Relaxed point defects in RbKSnO3 (C2/c)

Each is one defect in a periodic cell, named by the atoms that it adds and removes. Nearby atoms may have rearranged, and its site needn't be the most stable one. Unless it was free, the lattice is the bulk crystal's, which may come from another functional.

One O vacancy (K12O35Rb12Sn12, charge +2), relaxed in r2SCAN:
71
Lattice="1.9941 0 -11.3452 -8.4836 -6.2539 -5.5901 -8.4836 6.2539 -5.5901" pbc="T T T"
O -14.189 0.67 -19.698
Rb -9.352 -3.201 -18.278
K -12.501 -1.093 -18.268
Sn -9.305 0.702 -18.256
O -9.005 2.618 -18.03
O -8.369 -0.523 -16.913
O -14.682 -0.411 -16.875
O -10.872 0.541 -16.843
O -10.1 -2.591 -15.586
Rb -6.744 -2.81 -15.517
Sn -9.935 -0.658 -15.487
K -6.74 1.119 -15.516
Rb -10.195 3.128 -15.481
Sn -6.739 6.015 -15.516
K -13.064 1.111 -15.409
O -2.607 0.543 -14.189
O -5.109 -0.524 -14.118
O -8.871 0.405 -14.106
O -8.044 5.515 -14.099
O -11.426 -0.437 -14.011
O -15.172 0.293 -14.017
O -4.476 2.618 -13.002
O -7.544 -3.723 -12.807
Rb -4.133 -3.2 -12.754
K -0.979 -1.094 -12.765
Sn -4.174 0.702 -12.776
Rb -10.477 -3.11 -12.662
K -7.256 -1.149 -12.652
Sn -7.268 -5.621 -12.616
K -13.524 -1.153 -12.574
Sn -10.389 0.629 -12.632
O -10.38 2.57 -12.633
Rb -7.349 2.954 -12.56
O -3.087 -0.304 -11.369
O -9.377 -0.472 -11.252
O -5.646 0.465 -11.285
O 0.708 0.667 -11.334
O -11.904 0.418 -11.175
O -4.61 -2.571 -9.982
Sn -4.601 -0.625 -9.922
K -14.02 1.141 -9.862
Rb -4.602 3.147 -9.903
Rb -7.739 -3.015 -9.843
Sn -10.873 -0.624 -9.764
K -7.737 1.053 -9.844
K -1.453 1.139 -9.823
Rb -10.868 3.146 -9.785
O -7.736 3.609 -9.844
Sn -7.737 5.533 -9.844
O -10.863 -2.57 -9.704
O -3.572 0.418 -8.513
O -6.096 -0.472 -8.434
O -9.828 0.466 -8.402
O -12.386 -0.304 -8.317
Sn -8.206 -5.622 -7.069
K -1.949 -1.153 -7.114
Sn -5.085 0.629 -7.054
O -5.097 2.57 -7.054
Rb -8.126 2.955 -7.126
Rb -4.998 -3.109 -7.024
K -8.217 -1.15 -7.035
O -7.932 -3.723 -6.879
O -4.045 -0.435 -5.674
O -0.304 0.293 -5.67
O -6.602 0.404 -5.58
O -7.425 5.516 -5.585
K -2.409 1.111 -4.276
Sn -5.536 -0.658 -4.199
Rb -5.279 3.129 -4.206
O -5.366 -2.59 -4.097
O -0.791 -0.413 -2.811

One O vacancy (K12O35Rb12Sn12, charge +1, atomic moments summing to 0.7 μB), loosely relaxed in r2SCAN:
71
Lattice="1.9941 0 -11.3452 -8.4836 -6.2539 -5.5901 -8.4836 6.2539 -5.5901" pbc="T T T"
O -14.25 0.496 -19.767
Rb -9.313 -3.194 -18.282
K -12.533 -1.082 -18.302
Sn -9.329 0.693 -18.281
O -9.084 2.617 -18.106
O -8.368 -0.496 -16.927
O -14.703 -0.435 -16.901
O -10.878 0.516 -16.856
O -10.035 -2.596 -15.553
Rb -6.743 -3.018 -15.517
Sn -9.914 -0.656 -15.493
K -13.071 1.107 -15.46
K -6.74 1.143 -15.517
Rb -10.147 3.167 -15.474
Sn -6.739 5.577 -15.517
O -2.601 0.519 -14.177
O -5.111 -0.495 -14.105
O -15.192 0.416 -14.051
O -8.87 0.429 -14.115
O -11.415 -0.421 -14.033
O -4.394 2.617 -12.923
Rb -4.176 -3.193 -12.751
Sn -4.149 0.693 -12.751
Sn -7.265 -5.626 -12.682
O -7.358 -3.69 -12.742
K -13.526 -1.123 -12.65
K -7.253 -1.127 -12.668
K -0.947 -1.083 -12.731
Rb -10.411 -3.149 -12.648
Sn -10.39 0.648 -12.644
O -10.374 2.587 -12.631
Rb -7.32 3.046 -12.567
O -9.383 -0.461 -11.267
O -3.077 -0.329 -11.349
O -5.63 0.456 -11.264
O 0.769 0.494 -11.266
O -15.722 -0.611 -11.248
O -11.912 0.439 -11.191
O -4.565 -2.569 -9.932
Sn -4.585 -0.624 -9.895
K -14.082 1.103 -9.853
Rb -4.564 3.156 -9.907
Rb -7.736 -3.075 -9.843
O -10.907 -2.569 -9.754
Sn -10.888 -0.624 -9.792
K -7.736 1.083 -9.843
K -1.391 1.1 -9.832
Rb -10.906 3.155 -9.78
O -7.734 3.653 -9.843
Sn -7.736 5.592 -9.844
O -3.563 0.44 -8.495
O 0.252 -0.613 -8.438
O -6.089 -0.462 -8.419
O -9.843 0.457 -8.424
O -12.396 -0.33 -8.337
O -5.103 2.588 -7.056
Rb -8.154 3.047 -7.119
Sn -8.209 -5.627 -7.003
Rb -5.066 -3.148 -7.037
K -8.222 -1.128 -7.02
K -1.947 -1.124 -7.038
Sn -5.084 0.648 -7.041
O -8.118 -3.69 -6.944
O -4.057 -0.418 -5.652
O -6.605 0.428 -5.572
O -0.283 0.414 -5.637
Sn -5.558 -0.654 -4.194
K -2.401 1.107 -4.224
Rb -5.325 3.168 -4.213
O -5.433 -2.593 -4.13
O -0.768 -0.437 -2.785

One Rb vacancy (K12O36Rb11Sn12, charge -1), loosely relaxed in r2SCAN:
71
Lattice="1.9941 0 -11.3452 -8.4836 -6.2539 -5.5901 -8.4836 6.2539 -5.5901" pbc="T T T"
O -14.145 0.331 -19.672
Rb -9.332 -3.153 -18.286
Sn -9.345 0.647 -18.334
O -9.1 2.564 -18.296
K -12.477 -1.158 -18.239
O -14.69 -0.59 -16.882
O -8.456 -0.51 -16.928
O -10.916 0.592 -16.901
O -10.336 -2.514 -15.604
K -13.162 1.163 -15.553
Sn -10.017 -0.604 -15.519
K -6.735 1.078 -15.521
Rb -9.835 3.176 -15.519
O -6.733 3.681 -15.518
Sn -6.735 5.627 -15.52
O -8.917 0.429 -14.15
O -5.015 -0.506 -14.113
O -15.227 0.378 -14.06
O -2.556 0.594 -14.141
O -11.493 -0.287 -14.031
K -7.27 -1.274 -12.949
Rb -4.148 -3.152 -12.757
K -0.998 -1.16 -12.803
Rb -10.632 -3.189 -12.72
Sn -4.126 0.649 -12.709
Sn -10.377 0.696 -12.654
O -4.372 2.566 -12.744
Rb -7.264 3.091 -12.711
Sn -7.161 -5.641 -12.637
K -13.558 -1.054 -12.569
O -10.281 2.635 -12.618
O -6.94 -3.736 -12.376
O 0.668 0.325 -11.368
O -9.421 -0.522 -11.328
O -3.028 -0.334 -11.315
O -5.649 0.214 -11.285
O -15.701 -0.345 -11.214
O -11.892 0.564 -11.179
O -11.185 -2.578 -9.965
K -1.351 1.221 -9.926
Rb -4.722 3.185 -9.915
Rb -7.728 -2.881 -9.846
Sn -10.953 -0.657 -9.848
Sn -4.513 -0.657 -9.847
K -7.733 0.989 -9.847
K -14.114 1.223 -9.766
Rb -10.741 3.184 -9.78
O -7.731 3.563 -9.847
Sn -7.733 5.509 -9.848
O -4.28 -2.577 -9.732
O 0.238 -0.347 -8.478
O -3.575 0.566 -8.515
O -6.044 -0.524 -8.367
O -12.439 -0.337 -8.381
O -9.816 0.213 -8.411
O -8.536 -3.743 -7.321
Sn -8.306 -5.645 -7.054
K -1.91 -1.055 -7.127
O -5.189 2.634 -7.077
Rb -4.832 -3.19 -6.974
Sn -5.091 0.696 -7.041
Rb -8.203 3.092 -6.984
K -8.197 -1.28 -6.746
O -3.971 -0.283 -5.663
O -0.243 0.376 -5.634
O -6.553 0.423 -5.549
Sn -5.45 -0.601 -4.177
Rb -5.629 3.179 -4.176
O -5.127 -2.51 -4.09
K -2.303 1.164 -4.141
O -0.776 -0.594 -2.812

One Sn vacancy (K12O36Rb12Sn11, charge -4), loosely relaxed in r2SCAN:
71
Lattice="1.9941 0 -11.3452 -8.4836 -6.2539 -5.5901 -8.4836 6.2539 -5.5901" pbc="T T T"
Rb -9.747 -3.119 -18.361
K -12.678 -0.982 -18.434
Sn -9.406 0.676 -18.329
O -9.34 2.616 -18.3
O -8.007 -5.09 -17.498
O -8.549 -0.653 -17.044
O -14.758 -0.544 -16.917
O -10.955 0.488 -16.923
K -13.155 1.174 -15.682
O -10.369 -2.625 -15.567
Rb -6.738 -3.359 -15.517
Sn -10.066 -0.714 -15.548
K -6.738 0.467 -15.517
O -6.739 2.857 -15.519
Rb -9.311 3.389 -15.414
O -15.209 0.518 -14.17
O -11.548 -0.29 -14.105
O -8.929 0.153 -14.116
O -2.522 0.491 -14.112
O -4.925 -0.652 -13.991
O -5.468 -5.087 -13.537
O -7.925 -3.662 -12.877
Rb -7.119 3.224 -12.838
Sn -7.257 -5.54 -12.74
Rb -3.73 -3.119 -12.674
K -13.633 -1.104 -12.738
Sn -10.402 0.625 -12.697
Sn -4.07 0.677 -12.705
O -10.311 2.56 -12.688
O -4.141 2.617 -12.738
Rb -10.601 -3.234 -12.629
K -7.196 -1.243 -12.61
K -0.798 -0.984 -12.603
O -15.692 -0.525 -11.381
O -9.373 -0.39 -11.267
O -3.027 -0.331 -11.269
O -5.594 0.481 -11.256
O -11.934 0.398 -11.246
O -4.787 -2.53 -10.004
Sn -4.57 -0.61 -9.871
K -14.309 1.088 -9.863
Rb -4.739 3.184 -9.947
Rb -7.732 -3.212 -9.844
Sn -10.898 -0.61 -9.818
K -7.733 1.132 -9.843
K -1.16 1.087 -9.827
O -7.735 3.614 -9.847
Sn -7.735 5.571 -9.846
O -10.674 -2.529 -9.684
Rb -10.731 3.182 -9.744
O -6.094 -0.394 -8.422
O -12.441 -0.333 -8.421
O -3.536 0.4 -8.444
O -9.877 0.483 -8.433
O 0.225 -0.524 -8.307
Rb -4.873 -3.233 -7.06
K -8.275 -1.243 -7.081
K -1.836 -1.103 -6.95
Sn -5.068 0.624 -6.993
O -5.167 2.559 -7.007
Sn -8.211 -5.542 -6.947
Rb -8.353 3.221 -6.855
O -7.549 -3.661 -6.815
O -3.921 -0.286 -5.583
O -6.543 0.152 -5.576
O -0.261 0.52 -5.519
Rb -6.162 3.388 -4.278
O -5.1 -2.623 -4.124
Sn -5.404 -0.713 -4.142
K -2.314 1.174 -4.005
O -0.709 -0.545 -2.772

One Sn vacancy (K12O36Rb12Sn11, charge -3, atomic moments summing to 0.8 μB), loosely relaxed in r2SCAN:
71
Lattice="1.9941 0 -11.3452 -8.4836 -6.2539 -5.5901 -8.4836 6.2539 -5.5901" pbc="T T T"
K -12.673 -0.99 -18.422
Rb -9.739 -3.147 -18.343
Sn -9.392 0.664 -18.327
O -9.257 2.602 -18.225
O -7.998 -5.12 -17.486
O -8.473 -0.588 -16.996
O -14.76 -0.565 -16.919
O -10.929 0.481 -16.917
K -13.149 1.145 -15.674
O -10.32 -2.61 -15.58
Rb -6.737 -3.338 -15.518
Sn -10.022 -0.7 -15.537
K -6.738 0.714 -15.517
O -6.738 3.123 -15.518
Rb -9.584 3.401 -15.383
O -15.211 0.495 -14.159
O -11.5 -0.293 -14.094
O -8.891 0.246 -14.128
O -2.548 0.485 -14.119
O -5.002 -0.588 -14.038
O -5.478 -5.115 -13.548
O -7.95 -3.715 -12.918
Sn -7.266 -5.586 -12.764
K -13.609 -1.074 -12.751
O -4.221 2.602 -12.81
Rb -3.735 -3.146 -12.692
Sn -10.387 0.643 -12.683
Sn -4.084 0.664 -12.707
O -10.292 2.579 -12.672
Rb -7.205 3.219 -12.687
Rb -10.607 -3.23 -12.645
K -7.213 -1.282 -12.63
K -0.804 -0.991 -12.616
O -15.717 -0.632 -11.375
O -9.378 -0.417 -11.276
O -3.026 -0.327 -11.274
O -5.6 0.449 -11.259
O -11.925 0.426 -11.237
O -4.698 -2.551 -9.976
Rb -4.696 3.176 -9.953
Sn -4.562 -0.621 -9.866
K -14.347 1.083 -9.891
Rb -7.733 -3.242 -9.845
Sn -10.906 -0.62 -9.825
K -7.734 1.096 -9.843
K -1.124 1.083 -9.799
O -7.735 3.599 -9.846
Sn -7.735 5.563 -9.846
O -10.764 -2.549 -9.712
Rb -10.773 3.175 -9.738
O -3.546 0.426 -8.453
O -6.09 -0.421 -8.412
O -12.443 -0.328 -8.416
O -9.87 0.45 -8.431
O 0.248 -0.631 -8.314
K -8.257 -1.282 -7.061
Rb -4.866 -3.23 -7.045
Sn -5.083 0.643 -7.007
O -5.185 2.579 -7.022
Rb -8.267 3.218 -7.004
Sn -8.203 -5.587 -6.925
K -1.86 -1.073 -6.938
O -7.522 -3.714 -6.774
O -3.969 -0.289 -5.594
O -6.58 0.244 -5.563
O -0.259 0.497 -5.531
Rb -5.887 3.399 -4.309
Sn -5.448 -0.699 -4.153
O -5.149 -2.608 -4.111
K -2.32 1.145 -4.014
O -0.709 -0.566 -2.771

One interstitial O atom (K12O37Rb12Sn12, charge -2), relaxed in r2SCAN:
73
Lattice="1.9941 0 -11.3452 -8.4836 -6.2539 -5.5901 -8.4836 6.2539 -5.5901" pbc="T T T"
O -14.177 0.372 -19.772
Sn -9.397 0.611 -18.423
Rb -9.587 -3.166 -18.32
K -12.563 -1.135 -18.328
O -9.491 2.567 -18.301
O -8.381 -0.435 -16.972
O -14.721 -0.515 -16.906
O -10.929 0.397 -16.903
K -6.729 1.068 -15.566
Rb -6.622 -3.018 -15.519
O -9.864 -2.589 -15.488
Sn -9.879 -0.638 -15.506
K -13.037 1.062 -15.465
Rb -9.88 3.116 -15.504
O -6.945 3.635 -15.523
Sn -6.777 5.569 -15.538
O -2.559 0.549 -14.177
O -5.041 -0.493 -14.106
O -11.384 -0.417 -14.053
O -15.128 0.274 -14.071
O -8.834 0.419 -14.122
K -0.892 -1.091 -12.837
Sn -7.168 -5.601 -12.69
O -7 -3.669 -12.676
Rb -10.106 -3.172 -12.659
Rb -3.942 -3.23 -12.727
K -7.2 -1.128 -12.693
Sn -4.088 0.653 -12.726
O -10.286 2.579 -12.712
O -4.23 2.586 -12.716
Rb -7.333 3.018 -12.688
K -13.429 -1.274 -12.552
Sn -10.368 0.622 -12.602
O -3.001 -0.391 -11.363
O -9.336 -0.569 -11.335
O 0.786 0.498 -11.323
O -15.73 -0.663 -11.229
O -5.571 0.363 -11.241
O -11.795 0.542 -11.138
O -11.94 -2.401 -10.792
O -8.036 3.695 -9.98
O -4.316 -2.627 -9.889
Sn -4.49 -0.694 -9.88
K -14.012 1.04 -9.893
K -1.392 1.125 -9.915
Rb -4.586 3.232 -9.885
Sn -7.801 5.616 -9.871
Sn -10.88 -0.988 -9.845
K -7.731 1.046 -9.77
Rb -10.889 2.995 -9.836
Rb -7.374 -3.143 -9.73
O -9.809 -2.395 -8.906
O 0.218 -0.379 -8.464
O -9.966 0.548 -8.54
O -3.581 0.506 -8.512
O -6.017 -0.676 -8.437
O -12.419 -0.59 -8.344
O -5.743 2.443 -7.47
K -8.329 -1.26 -7.134
Sn -5.189 0.627 -7.107
Rb -8.449 3.09 -7.111
Sn -8.087 -5.628 -6.976
Rb -4.833 -3.172 -6.972
K -1.898 -1.082 -6.993
O -7.565 -3.798 -6.639
O -4.02 -0.237 -5.681
O -0.225 0.567 -5.657
O -6.63 0.282 -5.6
Rb -5.878 3.123 -4.323
Sn -5.476 -0.635 -4.211
K -2.398 1.533 -4.242
O -5.283 -2.561 -4.113
O -0.773 -0.237 -2.81

One interstitial O atom (K12O37Rb12Sn12, charge -1, atomic moments summing to 0.8 μB), relaxed in r2SCAN:
73
Lattice="1.9941 0 -11.3452 -8.4836 -6.2539 -5.5901 -8.4836 6.2539 -5.5901" pbc="T T T"
O -14.18 0.393 -19.768
Sn -9.396 0.642 -18.375
Rb -9.657 -3.178 -18.345
K -12.556 -1.114 -18.336
O -9.451 2.588 -18.292
O -8.385 -0.466 -16.985
O -14.702 -0.495 -16.907
O -10.918 0.404 -16.885
K -6.742 1.052 -15.578
Rb -6.642 -3.036 -15.54
O -9.877 -2.614 -15.502
Sn -9.881 -0.667 -15.506
Rb -9.879 3.163 -15.506
O -6.892 3.625 -15.521
Sn -6.76 5.563 -15.532
K -13.021 1.049 -15.436
O -2.568 0.54 -14.187
O -5.057 -0.483 -14.106
O -8.846 0.409 -14.129
O -11.374 -0.464 -14.025
O -15.101 0.23 -14.047
K -0.89 -1.083 -12.824
Sn -7.174 -5.6 -12.692
O -7.063 -3.661 -12.688
Rb -10.079 -3.176 -12.661
Rb -3.962 -3.226 -12.721
K -7.201 -1.112 -12.682
Sn -4.093 0.655 -12.728
O -10.315 2.592 -12.724
O -4.193 2.594 -12.729
Rb -7.309 3.028 -12.701
Sn -10.364 0.646 -12.635
K -13.4 -1.283 -12.488
O -3.015 -0.405 -11.369
O -9.349 -0.497 -11.303
O 0.8 0.477 -11.325
O -15.696 -0.643 -11.212
O -5.575 0.391 -11.246
O -11.827 0.551 -11.162
O -11.79 -2.433 -10.6
O -7.995 3.68 -9.982
O -4.375 -2.631 -9.9
Sn -4.51 -0.694 -9.893
K -14.049 1.089 -9.88
K -1.392 1.096 -9.918
Rb -4.596 3.217 -9.878
Sn -7.771 5.601 -9.872
Rb -7.37 -3.173 -9.77
Sn -10.877 -0.773 -9.836
K -7.7 1.096 -9.78
Rb -10.882 3.065 -9.836
O -9.959 -2.435 -9.081
O -6.052 -0.648 -8.457
O 0.229 -0.401 -8.464
O -9.929 0.549 -8.506
O -3.592 0.479 -8.51
O -12.4 -0.503 -8.364
O -5.628 2.472 -7.348
K -8.351 -1.279 -7.182
Sn -5.187 0.604 -7.101
Rb -8.397 3.101 -7.101
Sn -8.083 -5.65 -6.98
Rb -4.873 -3.159 -6.981
K -1.896 -1.078 -7.007
O -7.652 -3.778 -6.745
O -4.033 -0.277 -5.675
O -6.653 0.237 -5.624
O -0.218 0.549 -5.646
Rb -5.892 3.081 -4.304
Sn -5.502 -0.651 -4.209
K -2.391 1.375 -4.247
O -5.302 -2.575 -4.108
O -0.754 -0.275 -2.814

One interstitial Rb atom (K12O36Rb13Sn12, charge +1), loosely relaxed in r2SCAN:
73
Lattice="1.9941 0 -11.3452 -8.4836 -6.2539 -5.5901 -8.4836 6.2539 -5.5901" pbc="T T T"
O -14.164 0.375 -19.729
Rb -9.479 -3.156 -18.357
K -12.531 -1.164 -18.3
Sn -9.393 0.644 -18.336
O -9.32 2.578 -18.339
O -8.379 -0.453 -16.955
O -14.686 -0.579 -16.864
O -10.901 0.447 -16.878
Rb -6.705 -3.123 -15.524
O -9.883 -2.585 -15.504
Sn -9.889 -0.647 -15.5
K -13.011 1.063 -15.548
K -6.752 1.124 -15.51
Rb -9.774 3.127 -15.489
O -6.817 3.683 -15.546
Sn -6.767 5.617 -15.532
O -2.617 0.427 -14.172
O -5.134 -0.498 -14.1
O -15.245 0.409 -14.064
O -8.862 0.418 -14.108
O -11.425 -0.39 -14.043
Rb -11.165 -3.111 -13.088
O -4.287 2.555 -12.775
Rb -3.936 -3.155 -12.683
K -7.231 -1.155 -12.726
K -0.948 -1.129 -12.724
Sn -4.138 0.627 -12.729
Sn -10.365 0.663 -12.662
Rb -7.298 3.081 -12.734
Sn -7.122 -5.648 -12.644
K -13.615 -1.055 -12.582
O -10.196 2.596 -12.566
O -6.817 -3.732 -12.414
O -9.481 -0.533 -11.286
O -3.016 -0.353 -11.347
O 0.681 0.447 -11.32
O -15.751 -0.386 -11.246
O -5.602 0.3 -11.226
O -11.94 0.584 -11.234
Rb -8.993 -3.182 -10.876
O -11.449 -2.548 -10.069
Rb -4.913 3.155 -10.046
Sn -11.081 -0.639 -9.865
K -7.766 1.009 -9.855
K -1.394 1.142 -9.917
Sn -4.43 -0.622 -9.844
K -14.109 1.122 -9.786
O -7.789 3.597 -9.849
Sn -7.757 5.538 -9.847
Rb -10.699 3.183 -9.721
O -4.079 -2.531 -9.633
Rb -6.639 -3.134 -9.098
O 0.243 -0.34 -8.46
O -9.925 0.315 -8.488
O -3.588 0.611 -8.476
O -6.033 -0.54 -8.421
O -12.491 -0.376 -8.356
O -8.533 -3.679 -7.192
O -5.386 2.592 -7.17
Sn -8.329 -5.611 -7.051
K -1.911 -1.065 -7.144
K -8.271 -1.124 -6.991
Sn -5.168 0.663 -7.043
Rb -8.273 3.074 -6.993
Rb -4.499 -3.167 -6.732
O -4.093 -0.403 -5.682
O -0.247 0.384 -5.657
O -6.65 0.418 -5.581
O -5.608 -2.603 -4.22
Sn -5.615 -0.667 -4.211
K -2.519 1.044 -4.169
Rb -5.77 3.15 -4.231
O -0.813 -0.512 -2.826

One interstitial K atom (K13O36Rb12Sn12, charge +1), loosely relaxed in r2SCAN:
73
Lattice="1.9941 0 -11.3452 -8.4836 -6.2539 -5.5901 -8.4836 6.2539 -5.5901" pbc="T T T"
O -14.167 0.415 -19.717
Rb -9.435 -3.172 -18.347
K -12.538 -1.156 -18.297
Sn -9.396 0.633 -18.342
O -9.344 2.568 -18.347
O -8.376 -0.445 -16.951
O -14.697 -0.558 -16.859
O -10.907 0.445 -16.882
Rb -6.671 -3.101 -15.511
O -9.895 -2.588 -15.514
Sn -9.89 -0.649 -15.504
K -13.02 1.07 -15.52
K -6.737 1.127 -15.501
Rb -9.815 3.13 -15.491
O -6.821 3.692 -15.531
Sn -6.757 5.627 -15.512
O -2.594 0.436 -14.163
O -5.109 -0.504 -14.093
O -15.229 0.432 -14.055
O -8.864 0.417 -14.11
O -11.422 -0.402 -14.04
Rb -11.209 -3.124 -13.128
O -4.27 2.558 -12.779
Rb -3.95 -3.159 -12.678
K -7.213 -1.128 -12.724
K -0.931 -1.129 -12.714
Sn -10.361 0.645 -12.654
Sn -4.12 0.629 -12.723
Rb -7.323 3.088 -12.737
Sn -7.128 -5.62 -12.632
K -13.623 -1.058 -12.589
O -10.244 2.583 -12.578
O -6.865 -3.697 -12.406
O -9.445 -0.562 -11.291
O -3.021 -0.374 -11.337
O 0.699 0.459 -11.301
O -15.731 -0.397 -11.219
O -5.595 0.329 -11.223
O -11.921 0.529 -11.222
K -9.061 -3.177 -11.136
Rb -4.948 3.158 -10.067
O -11.31 -2.598 -10.045
Sn -11.027 -0.675 -9.856
K -7.768 1.03 -9.85
K -1.393 1.131 -9.911
O -7.823 3.627 -9.863
Sn -4.454 -0.634 -9.842
K -14.074 1.109 -9.767
Sn -7.762 5.569 -9.833
O -4.176 -2.556 -9.664
Rb -10.756 3.176 -9.743
Rb -6.833 -3.094 -9.29
O -9.914 0.334 -8.487
O -3.592 0.583 -8.472
O -6.05 -0.547 -8.422
O -12.46 -0.441 -8.356
O 0.248 -0.339 -8.435
O -5.4 2.578 -7.176
O -8.422 -3.662 -7.096
K -1.901 -1.067 -7.102
Sn -8.293 -5.6 -7.018
K -8.264 -1.112 -6.987
Sn -5.174 0.647 -7.041
Rb -8.291 3.086 -6.992
Rb -4.619 -3.198 -6.805
O -4.082 -0.403 -5.681
O -6.636 0.406 -5.564
O -0.238 0.464 -5.623
O -5.554 -2.609 -4.2
Sn -5.584 -0.673 -4.199
K -2.48 1.056 -4.172
Rb -5.714 3.151 -4.225
O -0.796 -0.48 -2.796

One interstitial Sn atom (K12O36Rb12Sn13, charge +4), loosely relaxed in r2SCAN:
73
Lattice="1.9941 0 -11.3452 -8.4836 -6.2539 -5.5901 -8.4836 6.2539 -5.5901" pbc="T T T"
O -14.076 0.393 -19.701
Rb -9.438 -3.06 -18.339
K -12.54 -1.071 -18.164
Sn -9.405 0.705 -18.237
O -9.282 2.628 -18.221
O -8.394 -0.503 -16.971
O -14.817 -0.365 -16.794
O -10.897 0.422 -16.768
Rb -6.638 -2.989 -15.503
O -9.583 -2.689 -15.46
Sn -9.857 -0.765 -15.493
K -6.833 0.991 -15.505
K -13.023 1.201 -15.361
Rb -9.887 3.137 -15.387
O -6.717 3.498 -15.419
Sn -6.534 5.397 -15.34
Rb -4.044 2.812 -15.101
O -8.987 0.387 -14.076
O -15.363 0.491 -14.096
O -11.488 -0.756 -14.034
O -5.096 -0.315 -14.05
O -2.53 0.447 -14.045
Sn -7.169 -5.543 -12.691
O -7.057 -3.613 -12.696
Rb -10.037 -3.236 -12.66
Rb -4.064 -3.102 -12.656
Sn -10.554 0.511 -12.745
K -0.906 -1.081 -12.617
K -7.241 -1.036 -12.638
Sn -4.055 0.645 -12.593
O -10.747 2.417 -12.563
O -4.028 2.593 -12.5
Rb -7.117 3.044 -12.513
Sn -13.227 -1.671 -11.527
O -12.261 0.119 -11.397
O 1.206 0.189 -11.272
O -9.613 -0.477 -11.214
O -3.001 -0.33 -11.155
O -5.592 0.432 -11.177
O -15.057 -1.066 -11.144
O -11.86 -2.332 -10.198
Sn -8.059 5.771 -9.964
K -1.072 0.958 -9.92
K -7.819 1.189 -9.858
Rb -3.645 2.718 -9.885
O -8.06 3.831 -9.856
Rb -7.451 -2.965 -9.837
Sn -4.546 -0.566 -9.75
Sn -11.037 -0.514 -9.757
K -14.16 1.257 -9.843
O -4.604 -2.5 -9.734
Rb -11.002 3.366 -9.732
K -5.629 4.563 -8.914
O 0.382 -0.536 -8.411
O -12.493 -0.194 -8.363
O -9.882 0.343 -8.389
O -6.06 -0.159 -8.337
O -3.475 0.521 -8.336
Sn -8.336 -5.456 -7.169
O -8.502 -3.547 -7.083
Rb -5.044 -3.09 -6.964
K -1.884 -1.209 -7.048
O -4.854 2.889 -6.998
K -8.121 -1.011 -6.911
Sn -4.972 0.779 -6.932
Rb -8.373 3.074 -6.947
O -0.382 0.682 -5.777
O -4.01 -0.36 -5.575
O -6.471 0.687 -5.518
K -2.564 1.388 -4.259
O -5.659 -2.485 -4.215
Sn -5.553 -0.561 -4.13
O -1.01 -0.185 -2.889

One interstitial Sn atom (K12O36Rb12Sn13, charge +2), loosely relaxed in r2SCAN:
73
Lattice="1.9941 0 -11.3452 -8.4836 -6.2539 -5.5901 -8.4836 6.2539 -5.5901" pbc="T T T"
Rb -9.571 -3.285 -18.383
K -12.704 -1.1 -18.387
Sn -9.428 0.547 -18.434
O -9.413 2.488 -18.419
O -8.428 -0.474 -17.009
O -10.988 0.402 -17.028
O -14.826 -0.187 -16.919
O -10.191 -2.599 -15.746
Rb -6.818 -2.978 -15.566
Sn -9.991 -0.685 -15.614
K -13.017 1.144 -15.516
K -6.762 1.118 -15.547
Rb -9.738 3.13 -15.464
Sn -6.758 5.643 -15.467
O -6.607 3.713 -15.44
O -8.877 0.306 -14.22
O -2.638 0.448 -14.182
O -5.927 -5.493 -14.132
O -5.12 -0.501 -14.116
O -11.455 -0.376 -14.099
O -15.26 0.471 -13.972
Rb -11.035 -3.149 -13.148
O -8.125 -3.598 -12.819
K -0.987 -1.175 -12.765
K -7.173 -1.102 -12.771
O -4.283 2.589 -12.803
Sn -7.433 -5.49 -12.72
Rb -3.825 -3.126 -12.658
Sn -10.292 0.548 -12.72
Sn -4.14 0.656 -12.742
Rb -7.242 3.083 -12.711
K -13.629 -1.061 -12.617
O -10.066 2.468 -12.502
O -9.35 -0.701 -11.37
O -3.021 -0.336 -11.359
O 0.616 0.289 -11.29
O -11.836 0.37 -11.246
O -5.589 0.355 -11.247
O -15.723 -0.305 -11.139
Sn -8.728 -3.176 -10.803
O -10.754 -2.776 -10.267
Rb -4.79 3.157 -10.031
Sn -10.877 -0.782 -9.915
Sn -4.448 -0.601 -9.855
K -7.737 1.084 -9.931
K -1.386 1.136 -9.888
O -7.696 3.771 -9.926
Sn -7.76 5.707 -9.81
O -4.102 -2.517 -9.658
K -14.035 1.068 -9.669
Rb -10.524 3.167 -9.654
O -9.904 0.349 -8.563
Rb -6.5 -3.077 -8.492
O -12.35 -0.736 -8.453
O -6.06 -0.403 -8.467
O -3.552 0.565 -8.455
O 0.188 -0.519 -8.399
K -1.938 -1.116 -7.064
O -5.307 2.606 -7.083
Sn -8.365 -5.607 -6.956
O -8.639 -3.687 -6.966
K -8.312 -1.074 -7.022
Sn -5.135 0.669 -7.034
Rb -8.172 3.129 -6.971
Rb -4.261 -3.291 -6.509
O -4.1 -0.461 -5.686
O -6.639 0.389 -5.587
O -0.361 0.733 -5.5
Sn -5.609 -0.697 -4.211
Rb -5.681 3.123 -4.21
O -5.51 -2.636 -4.134
K -2.554 0.958 -4.128
O -0.796 -0.508 -2.777
